Relaxed crystal structures

FeAl2CrO6 (Pc), relaxed in r2SCAN+U:
{"group": "Pc", "cell": {"a": 7.178, "b": 4.907, "c": 5.251, "beta": 95.29}, "sites": [["Fe", "2a", 0.355, 0.7494, 0.292], ["Cr", "2a", 0.8511, 0.7496, 0.3129], ["Al", "2a", 0.148, 0.7488, 0.7099], ["Al", "2a", 0.65, 0.7494, 0.7148], ["O", "2a", 0.2356, 0.0526, 0.5007], ["O", "2a", 0.4056, 0.6176, 0.674], ["O", "2a", 0.0998, 0.5799, 0.3703], ["O", "2a", 0.7385, 0.4472, 0.5042], ["O", "2a", 0.6046, 0.9179, 0.3678], ["O", "2a", 0.9054, 0.8871, 0.6691]]}

FeAl2CrO6 (R3), relaxed in r2SCAN+U:
{"group": "R3", "cell": {"a": 4.906, "c": 13.253}, "sites": [["Fe", "3a", 0, 0, 0.354], ["Al", "3a", 0, 0, 0.1475], ["Al", "3a", 0, 0, 0.6414], ["Cr", "3a", 0, 0, 0.8447], ["O", "9b", 0.295, -0.0204, 0.2427], ["O", "9b", 0.686, -0.026, 0.7441]]}

FeNbO4 (P2/c), relaxed in r2SCAN+U:
{"group": "P2/c", "cell": {"a": 5.414, "b": 5.413, "c": 5.752, "beta": 118.05}, "sites": [["Fe", "2f", 0.5, 0.6207, 0.25], ["Nb", "2e", 0, 0.1356, 0.25], ["O", "4g", 0.1973, 0.1242, 0.6543], ["O", "4g", 0.2953, 0.3711, 0.3445]]}

FeAl2CrO6 (R3), relaxed in r2SCAN:
{"group": "R3", "cell": {"a": 4.897, "c": 13.243}, "sites": [["Fe", "3a", 0, 0, 0.354], ["Al", "3a", 0, 0, 0.147], ["Al", "3a", 0, 0, 0.6399], ["Cr", "3a", 0, 0, 0.8431], ["O", "9b", 0.2966, -0.0189, 0.2411], ["O", "9b", 0.686, -0.0255, 0.7427]]}
